Relaxed structures: amorphous Si69N31 at 2.252 g/cm³

A learned potential made each cell by melting and quenching, and DFT then relaxed it at 0 K.

A cell of the glass, at a fixed density (N30Si67), relaxed in r2SCAN+rVV10:
97
Lattice="11.9286 0 0 0 11.9286 0 0 0 11.9286" pbc="T T T"
Si 2.892 2.881 0.07
N 0.668 8.32 0.134
Si 9.557 9.704 0.065
N 0.619 5.595 0.219
Si 11.505 6.97 0.333
Si 10.296 1.69 0.419
Si 6.372 10.113 0.37
N 6.187 11.869 0.398
Si 3.549 9.979 0.646
Si 5.747 3.018 0.899
N 7.959 9.769 0.852
Si 0.761 9.771 1.147
Si 0.432 2.227 1.212
N 5.063 9.653 1.434
Si 6.962 1.06 1.508
Si 0.683 4.611 1.639
N 2.322 10.011 1.838
N 10.661 7.002 1.888
Si 10.299 8.739 2.133
Si 9.208 0.59 2.231
Si 2.647 3.726 2.345
Si 8.495 10.219 2.493
N 11.802 9.465 2.616
Si 4.831 4.203 2.947
Si 11.069 5.708 3.087
Si 5.026 9.859 3.203
Si 0.87 2.492 3.536
Si 2.752 10.262 3.534
Si 7.046 1.088 3.957
Si 6.945 10.688 4.238
Si 0.296 8.987 4.261
Si 10.545 3.42 4.47
N 2.037 8.926 4.496
N 2.12 11.565 4.504
Si 9.307 1.33 4.562
Si 4.798 5.96 4.65
Si 5.729 2.842 4.673
Si 4.984 8.272 5.013
Si 11.225 7.023 5.057
Si 2.012 1.271 5.156
N 11.74 10.144 5.476
Si 6.423 4.759 5.812
Si 1.235 11.02 5.924
Si 3.925 2.361 6.01
Si 2.808 8.681 6.099
Si 9.277 7.741 6.346
Si 3.969 4.639 6.417
Si 6.905 8.679 6.392
N 1.104 0.69 6.576
Si 10.594 9.725 6.741
Si 10.289 3.826 6.914
N 2.256 10.131 6.978
Si 9.278 11.63 7.012
Si 0.628 6.704 7.126
N 2.321 7.304 7.093
Si 9.319 5.785 7.843
Si 7.235 10.61 7.944
Si 0.37 4.291 7.994
Si 7.055 5.164 7.992
N 3.428 4.994 8.098
Si 0.921 1.235 8.223
Si 4.684 1.924 8.216
N 1.503 2.923 8.228
Si 6.198 7.315 8.326
Si 3.123 6.656 8.554
Si 11.708 8.695 8.56
Si 9.2 2.529 8.721
Si 2.346 10.472 8.686
Si 10.567 0.624 8.849
Si 6.79 2.934 8.89
Si 3.014 3.494 8.984
N 4.56 7.561 8.984
N 4.035 10.331 9.088
Si 5.176 11.693 9.064
N 1.808 0.135 9.353
N 1.287 9.246 9.389
N 0.062 4.775 9.636
Si 7.442 8.855 9.602
Si 10.395 5.372 9.999
N 2.074 6.687 9.979
Si 4.534 8.963 10.05
Si 9.824 8.315 10.146
Si 1.389 5.232 10.643
N 2.638 3.997 10.653
Si 1.802 8.247 10.727
N 6.105 9.309 10.765
N 10.411 6.838 10.922
Si 9.431 3.463 10.952
Si 7.159 3.437 11.115
Si 1.818 0.138 11.198
Si 10.802 11.588 11.24
N 3.33 8.804 11.304
Si 4.84 0.519 11.386
N 3.403 11.52 11.744
N 1.617 1.707 11.914
N 4.477 2.165 11.898
N 0.505 11.096 11.877

A cell of the glass, at a fixed density (N32Si71), relaxed in r2SCAN+rVV10:
103
Lattice="12.1663 0 0 0 12.1663 0 0 0 12.1663" pbc="T T T"
Si 1.657 4.706 0.117
Si 3.909 3.775 0.2
Si 7.944 5.76 0.221
Si 4.934 8.8 0.211
Si 0.392 2.787 0.388
N 9.314 8.995 0.608
N 2.907 11.447 0.598
N 4.886 7.095 0.727
Si 8.289 3.508 1.013
Si 4.568 11.701 1.046
Si 7.7 8.842 1.08
Si 10.496 5.804 1.261
Si 0.061 7.441 1.329
N 0.32 11.446 1.364
N 7.537 7.046 1.508
N 4.813 9.962 1.506
Si 10.586 3.467 1.56
Si 1.886 11.96 1.91
Si 10.477 8.922 1.975
Si 9.562 0.61 2.231
Si 1.74 2.084 2.154
Si 5.816 6.714 2.159
Si 11.205 11.104 2.439
Si 3.575 3.481 2.501
Si 1.073 5.604 2.497
N 7.368 9.782 2.535
N 4.693 0.305 2.562
Si 8.803 6.76 2.911
Si 7.18 2.919 3.002
Si 5.662 9.589 2.965
Si 5.095 1.912 3.164
N 9.492 8.309 3.308
N 5.58 7.91 3.361
Si 11.464 3.868 3.648
N 2.286 11.445 3.603
Si 6.446 5.066 3.779
Si 8.488 9.615 3.92
Si 3.981 11.718 4.026
Si 2.845 5.106 4.132
N 11.679 11.096 4.108
Si 0.72 2.107 4.237
N 7.68 6.332 4.208
Si 8.554 1.468 4.278
N 5.079 10.394 4.384
Si 0.956 11.915 4.734
Si 6.584 7.623 4.792
Si 10.048 11.387 4.75
N 7.372 9.117 5.192
Si 4.833 1.247 5.388
Si 10.206 2.76 5.425
Si 4.825 5.648 5.466
Si 1.889 3.552 5.669
Si 6.202 10.342 5.781
Si 6.955 0.434 5.906
N 5.512 7.2 6.085
Si 10.902 0.634 6.546
Si 3.555 2.409 6.869
Si 0.803 11.777 7.119
Si 4.86 4.287 7.369
N 5.611 9.797 7.398
Si 9.189 3.481 7.492
Si 5.28 8.058 7.622
Si 1.139 3.786 7.978
Si 7.213 0.572 8.241
Si 9.468 1.217 8.259
N 3.759 7.586 8.341
Si 1.983 1.393 8.389
Si 6.979 4.004 8.379
Si 3.62 5.767 8.727
N 6.613 7.583 8.728
Si 5.696 11.005 8.806
Si 11.108 4.16 8.901
N 1.982 5.121 8.86
Si 8.072 8.244 9.233
Si 7.223 6.019 9.484
N 8.873 6.796 9.472
Si 3.591 0.03 9.696
N 11.511 5.66 9.831
Si 6.669 2.173 9.906
Si 10.619 2.169 10.08
Si 3.273 7.819 10.065
N 8.547 9.601 10.052
Si 1.074 5.818 10.198
N 1.561 7.515 10.287
N 4.043 6.282 10.373
Si 10.289 6.681 10.487
Si 0.508 1.292 10.743
N 10.993 8.302 10.671
Si 7.147 10.457 10.841
N 6.731 5.873 11.154
Si 0.482 8.449 11.25
N 3.712 9.111 11.157
Si 9.877 9.505 11.216
N 0.973 10.107 11.22
Si 4.761 1.45 11.307
Si 8.586 2.064 11.29
Si 2.663 10.601 11.259
N 10.411 11.111 11.549
Si 5.016 5.803 11.674
Si 12.119 11.458 11.798
N 9.561 6.092 11.932
N 6.605 9.134 11.913
Si 8.888 12.003 12.126

A cell of the glass, at a fixed density (N30Si67), relaxed in r2SCAN+rVV10:
97
Lattice="11.9286 0 0 0 11.9286 0 0 0 11.9286" pbc="T T T"
Si 5.304 3.223 0.109
Si 11.433 9.922 0.108
Si 9.835 2.325 0.182
N 1.166 10.478 0.256
Si 11.374 4.086 0.536
N 2.864 0.306 0.747
Si 7.33 4.37 0.844
Si 4.471 0.746 1.093
Si 9.061 9.06 1.55
Si 7.095 11.59 1.536
N 10.772 9.595 1.695
Si 1.974 11.121 1.746
N 5.362 11.315 1.741
Si 8.393 2.472 2.091
Si 2.437 4.626 2.065
Si 8.908 6.79 2.207
N 8.063 10.327 2.248
N 7.292 1.127 2.475
Si 4.33 3.178 2.462
Si 6.745 5.867 2.604
N 0.617 11.762 2.569
Si 0.48 3.417 2.656
N 3 10.543 3.075
Si 11.486 10.458 3.063
Si 4.709 10.832 3.324
Si 2.681 6.603 3.435
Si 1.049 1.228 3.525
Si 4.902 7.226 3.457
Si 10.484 6.378 3.863
N 0.628 9.383 3.916
Si 8.612 10.537 3.881
N 10.206 11.193 3.956
Si 5.892 4.244 4.118
N 4.945 0.422 4.19
Si 6.639 0.991 4.165
Si 3.586 1.553 4.16
Si 0.599 7.659 4.206
Si 9.337 2.715 4.303
Si 11.146 4.233 4.448
Si 2.264 9.768 4.584
Si 5.634 9.049 4.788
N 7.634 11.63 4.8
Si 10.401 0.668 4.999
N 0.203 0.918 5.04
Si 4.433 5.681 5.355
Si 8.129 8.81 5.35
Si 7.215 2.83 5.511
Si 9.661 7.101 5.943
N 2.1 10.863 6.104
Si 1.288 0.52 6.334
Si 2.983 2.185 6.383
Si 0.116 7.199 6.444
Si 2.689 4.498 6.505
Si 0.352 4.848 6.489
Si 8.076 11.543 6.459
N 9.694 0.307 6.59
N 8.237 9.816 6.827
Si 5.046 9.083 7.159
Si 5.371 6.679 7.425
N 6.816 0.099 7.493
Si 2.86 10.019 7.503
N 0.361 0.647 7.799
Si 10.655 0.11 8.029
Si 6.355 1.739 8.001
Si 8.887 6.414 8.109
Si 1.309 8.119 8.266
Si 8.996 9.578 8.338
N 10.564 10.312 8.439
Si 3.632 5.346 8.556
Si 6.392 10.675 8.562
Si 3.472 1.886 8.685
Si 0.051 4.147 8.765
Si 1.021 1.752 9.03
N 9.529 7.979 9.02
Si 11.315 8.923 9.177
N 10.077 1.077 9.363
N 7.924 10.318 9.439
Si 3.608 11.575 9.389
Si 9.678 4.557 9.504
Si 1.595 6.012 9.528
N 7.226 1.737 9.635
N 5.368 11.409 9.779
Si 8.881 2.294 9.878
Si 3.653 3.707 10.29
N 0.698 0.817 10.542
Si 6.384 0.614 10.701
Si 10.89 0.7 10.89
Si 9.646 7.831 10.916
N 11.231 8.608 10.891
Si 8.603 10.58 11.046
Si 1.972 11.736 11.202
N 10.306 11.07 11.306
Si 1.703 4.705 11.595
N 5.373 1.475 11.783
N 8.66 8.997 11.779
N 7.477 11.676 11.771
Si 9.463 5.602 11.858

A cell of the glass, at a fixed density (N32Si71), relaxed in r2SCAN+rVV10:
103
Lattice="12.1663 0 0 0 12.1663 0 0 0 12.1663" pbc="T T T"
Si 10.48 2.85 0.147
Si 3.804 1.434 0.447
Si 2.613 3.742 0.364
N 10.705 8.813 0.826
N 6.872 0.913 0.938
N 9.366 11.47 0.887
N 9.303 2.254 1.349
Si 0.374 3.68 1.324
Si 6.3 4.118 1.339
Si 1.787 0.546 1.375
Si 8.495 0.693 1.571
Si 9.132 5.86 1.673
Si 10.485 10.366 1.721
Si 5.657 1.885 1.841
Si 6.398 6.553 1.802
Si 0.799 10.532 1.802
Si 4.146 7.174 1.993
Si 10.838 7.418 1.953
Si 3.938 4.799 2.059
Si 8.571 3.64 2.165
Si 0.363 5.797 2.551
Si 0.951 2.06 2.95
N 8.283 0.348 3.209
N 9.787 10.133 3.362
Si 2.359 6.935 3.463
Si 7.927 6.754 3.602
Si 9.769 8.406 3.79
Si 1.31 9.063 3.997
Si 11.405 0.964 4.21
Si 9.43 11.674 4.196
Si 5.28 1.735 4.293
Si 3.324 4.917 4.371
Si 8.449 3.282 4.479
Si 7.521 1.119 4.572
Si 11.902 4.931 4.733
Si 10.56 2.941 5.288
Si 5.238 4.024 5.348
Si 11.578 8.105 5.258
Si 7.38 5.151 5.364
N 8.332 12.073 5.621
Si 3.785 0.447 5.693
N 11.798 6.409 5.733
Si 2.232 10.673 5.656
Si 1.637 4.003 5.769
Si 0.445 0.072 5.996
Si 1.995 1.771 6.679
N 1.458 5 7.291
Si 0.142 6.14 7.375
Si 8.163 12.06 7.369
Si 9.954 2.295 7.536
Si 11.623 8.944 7.463
Si 5.028 0.222 7.696
Si 5.107 3.59 7.689
Si 7.944 5.092 7.725
Si 11.283 11.336 7.755
N 8.332 1.569 7.897
N 0.592 7.71 8.02
Si 2.918 10.15 8.028
N 9.462 11.087 7.994
N 5.398 1.869 8.082
N 6.577 11.547 8.101
N 6.739 3.957 8.256
N 10.17 8.462 8.266
N 10.942 5.675 8.371
Si 9.901 4.274 8.649
Si 6.975 2.285 8.74
N 4.08 4.584 8.727
N 8.221 6.566 8.669
N 3.774 11.517 8.656
Si 11.602 1.275 8.813
Si 2.301 4.689 8.769
Si 9.934 6.942 8.994
Si 9.278 9.696 9.019
Si 1.594 2.195 9.099
N 2.955 8.769 9.109
N 7.636 9.184 9.34
Si 1.465 7.766 9.491
Si 6.691 10.588 9.632
N 5.542 7.163 9.731
N 1.936 6.075 9.817
Si 7.259 7.502 9.772
Si 4.963 5.431 10.109
Si 4.427 8.47 10.189
N 5.163 10.057 10.306
Si 3.938 11.351 10.436
N 6.806 2.206 10.485
N 9.981 10.042 10.591
N 10.15 7.278 10.699
N 0.52 8.677 10.762
N 7.535 11.634 10.79
Si 9.095 4.333 10.933
Si 10.973 0.93 10.963
N 2.296 11.054 11.007
Si 6.742 3.891 11.127
Si 1.264 0.419 11.197
Si 10.943 8.712 11.242
N 4.701 0.463 11.341
Si 2.919 5.795 11.287
Si 9.275 11.464 11.296
Si 6.49 0.761 11.416
Si 8.725 6.576 11.545
Si 1.632 9.597 11.85
Si 3.3 7.936 12.155

A cell of the glass, at a fixed density (N30Si67), relaxed in r2SCAN+rVV10:
97
Lattice="11.9286 0 0 0 11.9286 0 0 0 11.9286" pbc="T T T"
Si 5.177 9.382 0.117
Si 0.098 7.961 0.364
N 10.638 1.169 0.541
N 8.675 3.188 0.542
N 6.715 10.221 0.456
Si 7.22 2.15 0.609
Si 9.357 0.015 0.669
Si 0.441 1.069 0.731
Si 9.799 8.801 0.785
Si 11.838 4.828 0.87
N 3.195 2.413 1.069
Si 4.454 3.637 1.207
Si 3.826 11.001 1.227
N 7.865 0.702 1.399
N 9.868 10.491 1.442
N 6.07 3.014 1.635
Si 7.081 6.091 1.612
N 1.328 4.404 1.776
Si 8.76 4.356 1.815
Si 6.803 11.29 1.848
N 10.435 4.945 1.931
Si 1.63 2.669 1.982
Si 1.608 11.332 2.123
N 5.122 11.668 2.284
Si 8.784 7.522 2.525
Si 5.298 7.634 2.543
Si 2.793 4.778 2.747
Si 0.756 7.696 2.707
Si 6.966 3.498 3.154
Si 10.669 6.184 3.218
Si 10.156 10.626 3.215
Si 2.963 6.99 3.61
Si 0.441 9.849 3.581
Si 4.772 0.313 3.922
Si 7.828 10.558 3.904
Si 7.14 8.328 3.978
Si 2.414 0.548 4.099
Si 2.027 2.859 4.347
Si 11.71 0.724 4.947
Si 5.842 2.304 4.918
Si 6.464 4.888 5.007
Si 10.667 5.175 5.435
Si 6.47 11.567 5.498
Si 1.348 10.887 5.55
Si 0.046 3.063 5.782
N 5.381 3.747 5.87
Si 6.355 7.172 5.859
N 6.757 1.285 6
Si 2.295 7.183 6.018
Si 8.504 4.499 6.298
Si 11.812 7.013 6.602
Si 2.844 9.344 6.922
N 6.193 10.611 6.92
Si 5.351 9.049 7.015
N 8.606 3.044 7.366
Si 7.32 1.9 7.498
Si 5.411 4.05 7.625
Si 7.089 5.781 7.72
Si 2.991 5.936 8.023
Si 11.795 3.467 8.249
N 5.961 2.595 8.365
Si 0.622 5.645 8.386
N 7.732 0.564 8.505
N 4.003 4.56 8.545
Si 6.526 11.239 8.51
Si 11.128 7.828 8.809
Si 9.474 3.468 8.864
Si 6.717 8.349 8.961
N 5.153 0.005 9.308
Si 2.484 9.572 9.263
N 7.074 9.987 9.511
Si 5.437 1.668 9.752
Si 8.115 5.327 9.821
Si 3.16 7.406 9.836
Si 8.886 7.605 9.823
Si 8.229 0.988 10.1
N 9.481 2.17 10.056
Si 3.714 4.007 10.219
Si 0.295 9.377 10.214
N 3.918 2.297 10.263
Si 4.215 10.869 10.354
Si 0.79 3.088 10.466
N 2.055 4.31 10.645
Si 1.423 5.97 10.576
Si 5.337 7.498 10.668
N 6.785 1.707 10.907
Si 7.834 10.132 11.03
N 8.79 11.569 11.006
N 1.302 1.561 11.164
N 8.86 8.734 11.224
Si 6.218 5.515 11.397
Si 3.015 1.522 11.507
Si 10.065 2.612 11.639
N 11.431 3.651 11.555
N 4.778 4.472 11.566
N 3.629 11.882 11.656
N 0.307 6.253 11.884

A cell of the glass, at a fixed density (N32Si71), relaxed in r2SCAN+rVV10:
103
Lattice="12.1663 0 0 0 12.1663 0 0 0 12.1663" pbc="T T T"
Si 0.64 7.489 0.043
Si 5.847 7.112 0.186
Si 1.635 1.641 0.346
N 11.165 4.802 0.254
N 11.098 7.538 0.641
Si 9.222 2.733 0.665
Si 10.044 8.97 0.683
Si 7.468 1.151 0.922
N 3.217 2.023 0.992
Si 11.182 11.036 0.981
Si 3.363 3.765 1.125
Si 4.538 0.916 1.182
N 1.795 4.544 1.371
Si 10.76 6.034 1.434
N 1.635 7.384 1.517
N 5.984 1.836 1.631
Si 2.966 8.521 1.751
N 9.134 5.915 2.12
Si 8.992 11.815 2.101
N 4.414 4.077 2.441
Si 8.668 4.234 2.442
Si 1.417 5.886 2.413
Si 4.983 7.501 2.448
Si 0.582 1.484 2.567
N 11.9 5.774 2.726
Si 8.607 9.216 2.748
Si 10.471 2.252 2.834
Si 5.782 3.027 2.906
Si 0.333 11.337 3.002
Si 4.455 11.512 2.98
N 7.096 4.138 3.182
Si 6.138 9.526 3.372
Si 2.522 10.25 3.448
N 10.024 3.829 3.514
Si 4.108 5.471 3.491
Si 8.786 6.927 3.52
N 2.372 5.62 3.83
Si 11.056 5.128 4.081
Si 9.361 0.609 4.232
Si 2.049 2.123 4.387
N 5.596 2.247 4.463
N 7.406 6.546 4.537
N 10.11 6.494 4.634
Si 4.307 0.998 4.704
Si 6.702 5.001 4.656
N 4.964 5.058 4.92
Si 1.728 4.451 5.008
Si 9.468 9.639 4.988
Si 11.114 11.321 5.111
N 12.116 4.531 5.295
Si 7.164 9.624 5.658
Si 10.017 7.541 6.023
Si 6.241 2.624 6.075
N 7.233 4.109 6.05
Si 7.386 7.278 6.201
Si 2.896 10.333 6.198
Si 7.976 0.897 6.394
Si 0.981 1.497 6.435
N 2.542 4.82 6.516
Si 4.31 4.757 6.542
N 11.436 2.075 6.645
Si 11.284 3.797 6.703
Si 0.73 11.294 6.821
Si 10.359 0.741 7.075
N 4.795 3.088 7.077
Si 8.107 4.941 7.324
Si 6.627 11.272 7.329
N 9.811 4.514 7.421
Si 5.356 6.685 7.533
Si 4.219 11.874 7.516
N 1.993 2.382 7.577
Si 3.691 8.534 7.713
Si 3.676 1.963 7.931
Si 1.729 4.084 7.902
N 0.058 4.375 8.037
Si 11.395 7.473 8.015
Si 1.615 7.87 8.695
Si 10.864 5.209 8.77
Si 11.483 11.474 8.799
N 2.518 4.542 9.338
Si 6.598 5.614 9.296
N 3.843 11.376 9.306
Si 10.741 9.255 9.417
Si 4.494 9.775 9.643
N 3.55 1.952 9.743
Si 6.883 10.371 9.713
Si 2.403 6.16 10.098
Si 3.482 0.384 10.516
Si 2.843 3.332 10.511
Si 0.729 9.144 10.539
Si 8.749 8.927 10.711
Si 4.671 5.59 10.989
Si 7.96 6.658 10.975
Si 0.507 11.45 11.031
Si 9.86 4.677 11.157
N 1.086 6.011 11.278
Si 6.424 12.115 11.305
N 1.923 0.268 11.423
N 1.329 3.025 11.418
N 4.786 0.265 11.722
N 3.88 4.176 11.664
Si 4.004 8.507 11.664
Si 0.74 4.523 12.127
